Relaxed structures from a DFT study of the intrinsic stacking fault on (111) in a random zinc-blende InP0.5As0.5 alloy

They can include metastable forms and reference structures, such as a clean host or a free molecule. Learned potentials proposed many of the starting structures, and made any amorphous part.

The alloy (36 As, 72 In and 36 P atoms), relaxed in r2SCAN:
144
Lattice="12.7431 -7.3572 0 0 14.7145 0 2.1239 1.2262 20.8283" pbc="T T T"
In 8.504 -2.452 0.433
In 2.132 1.236 0.444
In 6.313 1.241 0.395
In 10.675 1.186 0.407
In 0.073 4.935 0.392
In 4.23 4.857 0.409
In 8.442 4.858 0.369
In 4.189 12.304 0.434
In 2.074 8.617 0.467
In 6.359 8.585 0.476
In 10.693 8.553 0.478
In 0.055 12.293 0.482
As 12.767 -2.461 3.032
P 2.113 1.194 3.032
As 6.323 1.222 3.026
As 10.663 1.237 3.043
As 4.228 4.914 3.043
As 8.502 4.933 2.999
P 2.127 8.615 3.041
P 6.357 8.598 3.036
P 10.647 8.565 3.041
P 4.196 12.256 3.006
As 8.483 -2.482 3.053
P 12.794 4.914 3.052
In 4.247 9.827 3.847
In 12.758 -4.958 3.904
In 6.292 -1.273 3.869
In 10.623 -1.234 3.948
In 4.169 2.439 3.946
In 8.486 2.461 3.891
In 12.808 2.499 3.942
In 10.688 6.134 3.856
In 2.12 6.208 3.95
In 6.368 6.184 3.901
In 8.504 9.731 3.872
In 2.134 13.488 3.928
P 12.776 -4.896 6.478
As 6.34 -1.219 6.507
P 10.655 -1.227 6.511
As 8.501 2.444 6.525
P 12.773 2.445 6.52
P 4.186 2.463 6.515
P 2.101 6.135 6.527
As 6.345 6.126 6.544
As 10.668 6.117 6.499
As 4.222 9.816 6.499
As 8.518 9.809 6.514
P 2.124 13.496 6.517
In 12.746 -2.468 7.327
In 10.679 1.198 7.347
In 8.54 -2.403 7.359
In 2.105 1.221 7.351
In 6.293 1.268 7.354
In 4.174 4.88 7.395
In 8.514 4.915 7.433
In 12.807 4.867 7.397
In 2.093 8.551 7.4
In 6.362 8.601 7.449
In 10.702 8.604 7.359
In 4.198 12.281 7.434
As 8.477 -2.442 10.001
As 12.757 -2.441 9.981
As 2.127 1.215 9.999
As 6.337 1.246 9.992
As 10.646 1.244 9.991
P 4.247 4.922 9.974
P 8.499 4.93 10.003
P 12.763 4.879 9.975
P 2.158 8.593 9.974
P 6.337 8.576 10.016
As 10.625 8.554 9.993
P 4.233 12.226 10.01
In 8.488 2.507 10.831
In 12.823 2.463 10.83
In 6.363 6.129 10.799
In 2.173 6.174 10.825
In 8.449 9.774 10.83
In 2.124 13.424 10.831
In 12.739 -4.902 10.918
In 6.304 -1.236 10.884
In 10.621 -1.217 10.932
In 4.233 2.526 10.9
In 10.646 6.063 10.851
In 4.241 9.798 10.864
As 6.354 6.119 13.445
P 10.642 6.141 13.419
P 4.243 9.806 13.445
P 12.74 -4.893 13.476
P 6.364 -1.222 13.451
P 10.61 -1.23 13.499
As 8.478 2.445 13.466
P 4.248 2.451 13.466
As 12.767 2.455 13.466
As 2.124 6.124 13.461
As 8.498 9.826 13.458
As 2.134 13.479 13.462
In 10.658 -3.652 14.334
In 8.483 -0.053 14.333
In 4.287 0.026 14.298
In 2.133 3.619 14.303
In 10.621 3.737 14.296
In 8.536 7.325 14.281
In 12.716 7.388 14.285
In 6.313 11.063 14.279
In 12.702 -0.023 14.358
In 6.32 3.655 14.382
In 4.246 7.406 14.369
In 2.182 11.009 14.383
P 10.615 -3.641 16.901
As 4.262 -0.003 16.943
P 8.486 -0.002 16.907
P 12.754 -0.003 16.924
As 2.132 3.691 16.935
As 10.617 3.665 16.921
P 4.223 7.349 16.94
As 8.486 7.348 16.916
As 12.744 7.369 16.921
P 2.146 10.994 16.95
As 6.344 11.049 16.911
P 6.361 3.665 16.954
In 8.515 -2.426 17.748
In 10.622 1.161 17.725
In 12.706 -2.427 17.756
In 6.413 1.239 17.822
In 4.289 4.922 17.812
In 8.455 4.874 17.815
In 12.795 4.872 17.768
In 2.12 8.564 17.797
In 6.316 8.569 17.766
In 10.608 8.657 17.775
In 2.133 1.236 17.87
In 4.2 12.239 17.86
As 12.781 -2.459 20.388
As 8.466 -2.435 20.386
P 2.167 1.221 20.442
P 6.345 1.239 20.394
As 10.609 1.239 20.36
P 4.262 4.882 20.385
P 8.453 4.886 20.377
As 12.786 4.908 20.398
P 2.155 8.583 20.371
As 6.337 8.58 20.403
As 10.635 8.596 20.404
P 4.233 12.269 20.429

The alloy (36 As, 72 In and 36 P atoms), relaxed in r2SCAN:
144
Lattice="12.7431 -7.3572 0 0 14.7145 0 -2.1239 1.2262 20.8282" pbc="T T T"
In 4.186 -2.412 0.432
In 8.508 -2.448 0.432
In 2.127 1.239 0.445
In 6.31 1.244 0.395
In 10.671 1.185 0.41
In 0.065 4.937 0.396
In 4.223 4.855 0.409
In 8.443 4.858 0.37
In 10.692 -6.163 0.476
In 2.066 8.615 0.467
In 6.357 8.585 0.474
In 0.047 12.292 0.479
P 10.654 -6.151 3.039
P 2.112 1.201 3.033
As 6.328 1.228 3.025
As 10.666 1.231 3.048
As 0.02 4.9 3.038
As 4.222 4.912 3.043
As 8.512 4.928 3.001
P 2.118 8.611 3.041
P 6.358 8.598 3.033
P 0.043 12.268 3.048
P 4.197 12.256 3.003
As 8.496 -2.474 3.052
In 4.24 9.823 3.839
In 6.299 -1.27 3.853
In 2.126 -1.224 3.907
In 0.012 2.406 3.911
In 8.494 2.456 3.898
In 10.69 6.137 3.87
In 6.37 6.176 3.882
In 8.511 9.735 3.853
In 0.061 9.857 3.948
In 10.629 -1.231 3.98
In 4.173 2.438 3.954
In 2.116 6.205 3.96
As 8.531 -4.9 6.49
P 2.106 -1.213 6.489
As 6.349 -1.215 6.487
As 8.51 2.437 6.534
P 0.027 2.47 6.488
P 4.192 2.461 6.524
P 2.096 6.132 6.539
As 6.347 6.115 6.52
As 10.673 6.121 6.519
P 0.024 9.805 6.527
As 4.207 9.812 6.488
P 10.661 -1.222 6.551
In 2.098 1.216 7.335
In 10.697 -6.102 7.376
In 4.19 -2.418 7.371
In 8.531 -2.41 7.361
In 10.685 1.209 7.395
In 6.303 1.261 7.364
In 0.009 4.886 7.376
In 4.179 4.885 7.396
In 8.511 4.913 7.428
In 2.08 8.549 7.412
In 6.372 8.6 7.38
In 0.071 12.22 7.414
As 10.639 -6.132 10.017
As 8.511 -2.424 10.006
As 2.097 1.229 9.978
P 10.671 1.241 9.971
As 6.375 1.257 10.003
P 0.014 4.918 9.961
P 4.234 4.919 9.977
P 8.507 4.893 9.996
P 2.085 8.561 9.989
As 6.362 8.556 10.011
P 0.011 12.216 9.996
As 4.212 12.265 10.01
In 10.688 -1.179 10.822
In 4.221 2.511 10.848
In 8.575 2.463 10.81
In 2.117 6.125 10.803
In 6.375 6.06 10.85
In 10.638 6.065 10.812
In 4.182 9.767 10.834
In 8.491 -4.898 10.909
In 6.358 -1.211 10.928
In 0.006 2.527 10.902
In 0.008 9.794 10.868
In 2.056 13.475 10.908
As 2.107 6.119 13.448
P 6.385 6.139 13.418
As 10.635 6.119 13.447
P 0 9.806 13.448
P 8.491 -4.894 13.47
P 2.114 -1.221 13.468
P 6.357 -1.23 13.497
As 10.626 -1.232 13.458
As 4.222 2.447 13.479
P 0.008 2.453 13.468
As 8.52 2.452 13.451
As 4.242 9.824 13.462
In 6.408 -3.654 14.328
In 10.63 -3.739 14.295
In 4.235 -0.052 14.34
In 0.036 0.028 14.302
In 8.455 -0.025 14.348
In 6.375 3.734 14.292
In 4.286 7.325 14.289
In 8.469 7.383 14.27
In 2.064 11.063 14.291
In 2.071 3.66 14.396
In 10.677 3.65 14.375
In 0.001 7.406 14.374
As 10.632 -3.668 16.928
P 6.371 -3.642 16.897
As 0.017 -0.003 16.946
P 4.243 -0.001 16.913
P 8.51 -0.004 16.917
P 10.645 3.635 16.943
As 6.373 3.664 16.917
P -0.021 7.349 16.943
As 4.242 7.348 16.922
As 8.502 7.367 16.91
As 2.101 11.049 16.921
P 2.116 3.667 16.964
In 8.463 -2.427 17.75
In 6.379 1.162 17.724
In 4.274 -2.426 17.751
In 2.167 1.239 17.826
In 10.616 1.207 17.793
In 0.04 4.924 17.815
In 4.213 4.874 17.818
In 8.55 4.872 17.763
In 2.07 8.568 17.772
In 6.367 8.656 17.773
In 10.63 -6.121 17.868
In -0.048 12.238 17.861
As 8.53 -2.461 20.383
As 4.219 -2.434 20.389
P -2.083 1.22 20.439
P 2.093 1.24 20.397
As 6.358 1.241 20.359
P 10.644 1.224 20.368
P 0.005 4.884 20.386
P 4.203 4.889 20.379
As 8.534 4.904 20.393
As 2.084 8.579 20.408
As 6.386 8.595 20.402
P -0.021 12.268 20.43

The alloy (36 As, 72 In and 36 P atoms), relaxed in r2SCAN:
144
Lattice="12.7431 -7.3572 0 0 14.7145 0 0 -2.4524 20.8281" pbc="T T T"
In 4.191 -2.413 0.435
In 8.505 -2.449 0.436
In 2.13 1.239 0.447
In 6.308 1.241 0.394
In 10.673 1.182 0.408
In 4.225 4.849 0.413
In 0.067 4.931 0.399
In 8.442 4.853 0.371
In 10.697 -6.16 0.473
In 2.069 8.613 0.463
In 6.359 8.582 0.469
In 0.053 12.286 0.48
P 10.659 -6.14 3.034
P 4.201 -2.454 3.007
P 2.115 1.208 3.035
As 6.32 1.227 3.025
As 10.665 1.231 3.045
As 0.021 4.894 3.042
As 4.222 4.904 3.048
As 8.503 4.926 3.001
P 2.119 8.612 3.036
P 6.357 8.601 3.027
P 0.049 12.266 3.048
As 8.491 -2.47 3.057
In 8.51 -4.979 3.849
In 10.688 6.143 3.838
In 4.239 9.824 3.831
In 6.3 -1.264 3.872
In 2.13 -1.214 3.903
In 0.019 2.403 3.931
In 8.488 2.448 3.892
In 6.362 6.183 3.883
In 10.632 -1.233 3.976
In 4.174 2.433 3.977
In 2.118 6.206 3.951
In 0.061 9.85 3.95
As 8.527 -4.903 6.485
P 2.113 -1.198 6.484
As 6.351 -1.206 6.51
P 10.666 -1.225 6.545
As 8.503 2.424 6.527
P 0.037 2.462 6.513
P 2.1 6.135 6.528
As 6.335 6.125 6.522
As 10.67 6.132 6.477
P 0.026 9.795 6.532
As 4.206 9.809 6.479
P 4.196 2.453 6.554
In 10.689 -6.108 7.372
In 4.183 -2.426 7.359
In 8.541 -2.417 7.357
In 2.107 1.211 7.394
In 10.677 1.203 7.398
In 6.309 1.267 7.419
In 0.019 4.892 7.37
In 4.17 4.885 7.401
In 8.516 4.913 7.367
In 2.091 8.542 7.418
In 6.367 8.611 7.393
In 0.065 12.232 7.357
As 10.643 -6.108 10.013
As 4.213 -2.44 9.996
As 8.515 -2.424 9.998
P 2.13 1.241 9.974
P 10.637 1.205 9.975
P 6.358 1.254 9.994
P 0.041 4.914 9.953
P 4.202 4.885 9.981
As 8.492 4.877 10.001
P 2.116 8.537 9.999
As 6.345 8.591 10.026
As 0.019 12.249 10.003
In 6.354 -1.166 10.833
In 10.705 -1.215 10.818
In 8.511 2.382 10.843
In 0.065 2.504 10.831
In 4.234 2.453 10.809
In 6.307 6.084 10.826
In 0.008 9.74 10.825
In 8.493 -4.887 10.935
In 2.117 -1.152 10.909
In 2.12 6.112 10.86
In 10.619 6.13 10.907
In 4.172 9.795 10.896
P 8.515 2.459 13.414
P 2.121 6.125 13.442
P 8.484 -4.908 13.502
P 2.126 -1.227 13.473
As 6.351 -1.232 13.468
As 10.647 -1.225 13.456
As 0.007 2.448 13.466
As 4.23 2.442 13.452
As 6.367 6.142 13.455
P 10.616 6.139 13.468
As 0.012 9.797 13.457
P 4.235 9.812 13.46
In 6.356 -3.731 14.334
In 0.007 -0.06 14.3
In 8.5 0.056 14.291
In 6.414 3.645 14.285
In 10.592 3.705 14.278
In 4.187 7.382 14.283
In 8.532 7.38 14.325
In 2.159 11.061 14.302
In 10.579 -3.7 14.354
In 4.196 -0.022 14.389
In 2.125 3.73 14.378
In 0.06 7.328 14.381
P 6.363 -3.675 16.908
P 10.631 -3.678 16.921
As 0.008 0.015 16.932
As 8.495 -0.01 16.917
P 2.101 3.674 16.945
As 6.366 3.673 16.919
As 10.623 3.693 16.916
P 0.025 7.317 16.948
As 4.223 7.373 16.915
P 8.493 7.396 16.895
As 2.139 11.036 16.946
P 4.239 -0.009 16.959
In 8.499 -2.513 17.724
In 6.395 8.613 17.746
In 10.582 -6.102 17.751
In 12.739 -2.47 17.798
In 4.289 -2.437 17.825
In 2.164 1.247 17.812
In 6.334 1.198 17.815
In 10.673 1.196 17.765
In 4.194 4.892 17.772
In 8.489 4.981 17.775
In 2.078 8.562 17.86
In 0.011 12.274 17.87
As 10.653 -6.139 20.383
P 4.216 -2.442 20.396
As 8.481 -2.44 20.36
P 2.132 1.202 20.384
P 6.327 1.206 20.376
As 10.66 1.223 20.396
P 0.027 4.898 20.372
As 4.21 4.894 20.408
As 8.514 4.913 20.405
P 2.11 8.586 20.429
As 6.344 8.6 20.385
P 0.045 12.253 20.442

The alloy (36 As, 72 In and 36 P atoms), relaxed in r2SCAN:
144
Lattice="12.7431 -7.3572 0 0 14.7145 0 -2.1239 1.2262 20.8282" pbc="T T T"
In 8.514 -2.452 0.428
In 4.191 -2.417 0.428
In 2.134 1.236 0.444
In 6.313 1.243 0.399
In 10.673 1.187 0.414
In 0.07 4.934 0.393
In 4.224 4.85 0.417
In 8.443 4.857 0.372
In 10.698 -6.163 0.471
In 2.067 8.615 0.472
In 6.359 8.584 0.477
In 0.052 12.29 0.476
P 10.658 -6.145 3.035
As 8.499 -2.477 3.049
P 2.118 1.2 3.032
As 6.324 1.225 3.03
As 0.022 4.898 3.034
As 8.5 4.933 3.002
P 2.112 8.617 3.046
P 6.353 8.602 3.038
P 0.044 12.273 3.045
P 4.199 12.253 3
As 10.658 1.237 3.052
As 4.214 4.907 3.051
In 6.303 -1.277 3.846
In 10.685 6.14 3.85
In 8.511 9.731 3.848
In 4.235 9.824 3.845
In 2.133 -1.225 3.902
In 0.023 2.405 3.904
In 8.484 2.461 3.897
In 6.356 6.181 3.881
In 0.053 9.865 3.944
In 10.632 -1.231 3.966
In 4.174 2.434 3.963
In 2.112 6.211 3.955
As 8.534 -4.906 6.479
P 2.123 -1.22 6.477
As 6.35 -1.221 6.471
P 10.672 -1.229 6.526
As 8.498 2.446 6.526
P 0.042 2.463 6.474
P 4.2 2.45 6.531
P 2.093 6.136 6.525
As 6.336 6.12 6.513
As 10.664 6.125 6.487
P 0.023 9.811 6.517
As 4.2 9.815 6.492
In 10.701 -3.668 7.338
In 8.542 -0.054 7.343
In 0.064 0.046 7.334
In 4.195 0.015 7.351
In 6.309 3.639 7.408
In 2.11 3.697 7.363
In 10.677 3.651 7.4
In 4.178 7.339 7.41
In 8.504 7.341 7.38
In 0.012 7.381 7.379
In 6.371 11.027 7.362
In 2.07 11.087 7.406
P 2.128 3.711 9.946
As 10.667 -3.672 9.986
As 0.033 -0.003 9.977
As 4.239 0.007 9.991
As 8.508 0.014 9.98
P 6.345 3.694 9.984
P 10.641 3.651 9.973
P 4.204 7.339 9.981
As 8.479 7.328 10.011
P 0.023 7.393 9.958
P 2.085 11.02 9.989
As 6.356 11.024 9.999
In 10.688 -1.177 10.84
In 4.224 2.511 10.822
In 8.489 2.517 10.805
In 2.095 6.133 10.8
In 6.294 6.115 10.848
In 10.639 6.064 10.825
In 4.181 9.771 10.806
In 8.514 -4.905 10.902
In 6.379 -1.219 10.921
In 0.085 2.474 10.892
In -0.011 9.8 10.863
In 2.135 13.425 10.899
P 6.367 6.156 13.424
As 4.245 9.826 13.446
P 8.499 -4.893 13.469
P 6.363 -1.229 13.497
As 10.623 -1.233 13.477
P 0.025 2.436 13.465
As 4.222 2.446 13.465
As 8.499 2.468 13.453
As 2.099 6.119 13.452
As 10.637 6.121 13.463
P -0.006 9.804 13.45
P 2.133 13.477 13.468
In 6.412 -3.654 14.322
In 10.644 -3.748 14.288
In 4.241 -0.052 14.341
In 0.053 0.014 14.301
In 8.451 -0.013 14.349
In 6.359 3.75 14.295
In 4.272 7.335 14.298
In 8.464 7.386 14.271
In 2.067 11.052 14.292
In 10.669 3.65 14.374
In 2.075 3.657 14.395
In -0.003 7.408 14.382
As 10.635 -3.67 16.922
P 6.37 -3.641 16.891
As 0.021 -0.006 16.946
P 4.244 0.002 16.913
P 8.507 0.002 16.917
P 10.638 3.636 16.943
As 6.365 3.671 16.92
As 4.234 7.355 16.929
As 8.497 7.37 16.911
As 2.1 11.046 16.921
P 2.116 3.667 16.963
P -0.024 7.352 16.95
In 4.273 -2.426 17.746
In 8.464 -2.426 17.74
In 6.378 1.167 17.727
In 2.169 1.239 17.827
In 10.613 1.209 17.799
In 0.04 4.923 17.813
In 4.208 4.879 17.822
In 8.546 4.874 17.763
In 2.065 8.57 17.785
In 6.364 8.659 17.775
In 10.632 -6.123 17.864
In -0.05 12.235 17.858
As 8.537 -2.463 20.374
As 4.225 -2.437 20.385
P -2.077 1.218 20.436
P 2.099 1.236 20.398
As 6.362 1.24 20.362
P 10.646 1.224 20.373
P 0.011 4.88 20.385
P 4.204 4.887 20.382
As 8.536 4.904 20.394
As 2.085 8.576 20.419
As 6.389 8.595 20.405
P -0.017 12.264 20.427

The alloy (36 As, 72 In and 36 P atoms), relaxed in r2SCAN:
144
Lattice="12.7431 -7.3572 0 0 14.7145 0 0 -2.4524 20.8281" pbc="T T T"
In 4.193 -2.413 0.429
In 8.509 -2.447 0.425
In 2.133 1.239 0.444
In 6.311 1.244 0.4
In 10.671 1.189 0.414
In 0.069 4.935 0.393
In 4.224 4.855 0.41
In 8.438 4.861 0.372
In 10.698 -6.159 0.476
In 2.064 8.618 0.475
In 6.356 8.585 0.476
In 0.05 12.29 0.477
P 10.662 -6.147 3.039
P 4.203 -2.463 3.001
As 8.5 -2.479 3.046
P 2.12 1.198 3.032
As 6.326 1.22 3.032
As 0.025 4.893 3.035
As 4.219 4.906 3.045
As 8.496 4.932 3.003
P 2.111 8.615 3.049
P 6.354 8.596 3.036
P 0.044 12.267 3.045
As 10.662 1.235 3.052
In 8.511 -4.986 3.841
In 10.685 6.135 3.845
In 4.236 9.821 3.838
In 6.307 -1.281 3.857
In 2.132 -1.228 3.897
In 0.026 2.402 3.914
In 8.487 2.459 3.893
In 2.117 6.207 3.949
In 6.355 6.181 3.894
In 10.634 -1.234 3.961
In 4.176 2.435 3.958
In 0.053 9.862 3.956
As 8.529 -4.905 6.47
P 2.117 -1.221 6.47
As 6.352 -1.223 6.484
P 10.673 -1.226 6.52
P 0.044 2.462 6.486
P 4.198 2.456 6.523
As 8.502 2.45 6.521
P 2.099 6.137 6.518
As 6.332 6.125 6.529
As 10.663 6.124 6.481
P 0.019 9.813 6.533
As 4.201 9.81 6.482
In 10.692 -3.665 7.326
In 0.059 0.039 7.339
In 4.186 0.02 7.334
In 8.548 -0.045 7.344
In 6.366 -3.7 7.365
In 6.312 3.633 7.404
In 2.114 3.705 7.367
In 10.669 3.66 7.414
In 4.169 7.346 7.426
In 8.511 7.346 7.38
In 0.018 7.372 7.375
In 2.083 11.087 7.4
As 6.355 -3.714 10.003
As 10.65 -3.669 9.97
As 0.027 -0.015 9.984
As 4.222 0.014 9.969
As 8.519 0.027 9.983
P 2.136 3.725 9.952
P 6.347 3.683 9.978
P 10.632 3.668 9.991
P 4.191 7.349 10.001
As 8.489 7.335 10.01
P 0.034 7.375 9.953
P 2.109 11.021 9.981
In 6.369 -1.222 10.848
In 10.695 -1.183 10.836
In 0.076 2.48 10.842
In 4.225 2.507 10.824
In 8.485 2.524 10.84
In 6.297 6.113 10.804
In 0.001 9.797 10.8
In 8.517 -4.907 10.928
In 2.138 -1.295 10.901
In 2.098 6.133 10.856
In 10.632 6.079 10.879
In 4.183 9.773 10.865
P 8.504 2.496 13.419
P 2.112 6.126 13.445
As 6.366 6.151 13.444
As 0.011 9.804 13.445
P 4.241 9.807 13.444
P 8.492 -4.909 13.502
P 2.134 -1.262 13.472
As 6.354 -1.24 13.483
As 10.639 -1.219 13.475
As 0.007 2.439 13.48
As 4.226 2.45 13.469
P 10.622 6.131 13.452
In 6.359 -3.741 14.337
In 0.016 -0.079 14.286
In 8.493 0.08 14.279
In 6.404 3.664 14.302
In 10.595 3.71 14.288
In 4.185 7.381 14.276
In 8.54 7.375 14.315
In 2.167 11.038 14.316
In 10.582 -3.701 14.362
In 4.192 -0.028 14.378
In 2.117 3.733 14.387
In 0.056 7.337 14.379
P 6.365 -3.684 16.91
P 10.631 -3.68 16.927
As 0.012 0.006 16.921
As 8.492 -0.005 16.908
As 6.362 3.677 16.933
As 10.625 3.691 16.923
P 0.023 7.319 16.947
As 4.223 7.37 16.909
P 8.497 7.391 16.887
P 4.237 -0.014 16.951
P 2.097 3.674 16.953
As 2.143 11.025 16.956
In 10.587 -6.109 17.745
In 8.498 -2.509 17.718
In 6.398 8.605 17.743
In 12.737 -2.467 17.801
In 4.293 -2.439 17.824
In 2.163 1.243 17.809
In 6.331 1.196 17.814
In 10.669 1.194 17.768
In 4.189 4.895 17.779
In 8.49 4.982 17.779
In 2.078 8.553 17.866
In 0.014 12.271 17.871
As 10.658 -6.139 20.378
P 4.221 -2.439 20.395
As 8.483 -2.433 20.356
P 2.133 1.204 20.382
P 6.326 1.209 20.376
As 10.655 1.229 20.397
P 0.025 4.906 20.375
As 4.206 4.903 20.414
As 8.513 4.921 20.408
P 2.108 8.588 20.433
As 6.346 8.6 20.382
P 0.046 12.257 20.442

The alloy (36 As, 72 In and 36 P atoms), relaxed in r2SCAN:
144
Lattice="12.7431 -7.3572 0 0 14.7145 0 2.1239 1.2262 20.828" pbc="T T T"
In 8.505 -2.454 0.431
In 2.132 1.236 0.443
In 6.309 1.243 0.401
In 10.67 1.188 0.413
In 0.071 4.934 0.397
In 4.222 4.854 0.411
In 8.437 4.857 0.371
In 4.189 12.3 0.427
In 2.065 8.615 0.472
In 6.356 8.584 0.47
In 10.694 8.551 0.478
In 0.051 12.288 0.478
As 12.771 -2.459 3.038
P 2.12 1.199 3.031
As 6.327 1.225 3.032
As 4.217 4.91 3.046
As 8.5 4.931 3.002
P 12.793 4.913 3.046
P 2.114 8.615 3.047
P 6.359 8.601 3.031
P 10.661 8.57 3.042
P 4.203 12.256 2.999
As 8.499 -2.479 3.051
As 10.662 1.24 3.05
In 10.688 6.136 3.842
In 4.241 9.823 3.829
In 12.77 -4.952 3.909
In 6.306 -1.276 3.854
In 8.488 2.46 3.9
In 6.358 6.182 3.882
In 8.512 9.731 3.857
In 2.136 13.491 3.905
In 10.633 -1.23 3.954
In 4.174 2.438 3.956
In 12.798 2.505 3.952
In 2.116 6.209 3.961
P 12.789 -4.891 6.481
As 6.351 -1.222 6.481
P 10.67 -1.226 6.512
As 8.499 2.443 6.53
P 4.194 2.453 6.521
P 12.759 2.451 6.527
P 2.092 6.132 6.534
As 6.33 6.12 6.514
As 10.663 6.123 6.476
As 4.203 9.81 6.47
As 8.529 9.811 6.49
P 2.122 13.497 6.481
In 10.703 -3.657 7.33
In 4.197 0.023 7.349
In 12.798 7.404 7.333
In 8.549 -0.057 7.35
In 12.748 0.014 7.384
In 6.304 3.631 7.397
In 2.116 3.694 7.384
In 10.67 3.66 7.411
In 4.174 7.348 7.409
In 8.505 7.334 7.373
In 6.356 11.023 7.371
In 2.081 11.08 7.384
As 10.67 -3.651 9.975
As 4.241 0.019 9.988
As 8.525 0.012 9.99
P 12.755 0.019 9.964
P 2.144 3.706 9.973
P 6.337 3.684 9.97
P 10.632 3.667 9.986
As 8.478 7.314 10.001
P 4.2 7.353 9.98
As 12.764 7.358 9.976
P 2.106 11.004 9.961
As 6.334 11.015 10.01
In 12.743 2.445 10.807
In 8.475 2.519 10.804
In 2.102 6.141 10.803
In 6.282 6.105 10.815
In 8.52 9.807 10.846
In 2.134 13.409 10.84
In 12.817 -4.877 10.885
In 6.382 -1.217 10.9
In 10.687 -1.179 10.907
In 4.241 2.508 10.874
In 10.635 6.078 10.867
In 4.171 9.763 10.873
P 10.64 6.148 13.438
P 12.757 -4.893 13.456
P 6.381 -1.218 13.469
P 10.624 -1.223 13.485
P 4.253 2.445 13.453
As 8.472 2.452 13.452
As 12.751 2.45 13.455
As 2.109 6.116 13.452
As 6.341 6.12 13.462
P 4.23 9.8 13.457
As 8.514 9.835 13.476
As 2.141 13.472 13.475
In 10.682 -3.644 14.328
In 4.296 0.024 14.299
In 8.5 -0.044 14.331
In 2.142 3.614 14.301
In 10.614 3.739 14.297
In 8.531 7.33 14.286
In 12.723 7.392 14.282
In 6.312 11.06 14.272
In 12.703 -0.02 14.368
In 6.316 3.653 14.383
In 4.227 7.399 14.374
In 2.168 11.001 14.385
P 10.627 -3.637 16.896
As 4.268 -0.003 16.945
P 8.496 0.003 16.906
P 12.757 0 16.932
As 2.138 3.689 16.932
As 10.615 3.667 16.921
P 4.217 7.348 16.944
As 8.485 7.352 16.921
As 12.749 7.375 16.919
As 6.347 11.048 16.906
P 6.363 3.663 16.954
P 2.141 10.993 16.951
In 8.521 -2.425 17.737
In 10.625 1.166 17.732
In 12.715 -2.426 17.756
In 6.419 1.238 17.823
In 4.291 4.922 17.813
In 8.454 4.876 17.816
In 12.792 4.877 17.766
In 2.119 8.566 17.806
In 6.311 8.57 17.768
In 10.611 8.661 17.774
In 2.139 1.236 17.872
In 4.2 12.236 17.855
As 12.781 -2.462 20.387
As 8.467 -2.437 20.378
P 2.167 1.218 20.442
P 6.344 1.237 20.394
As 10.605 1.239 20.367
P 4.256 4.879 20.384
P 8.446 4.886 20.378
As 12.779 4.906 20.396
P 2.147 8.581 20.378
As 6.328 8.578 20.406
As 10.634 8.594 20.404
P 4.23 12.264 20.425
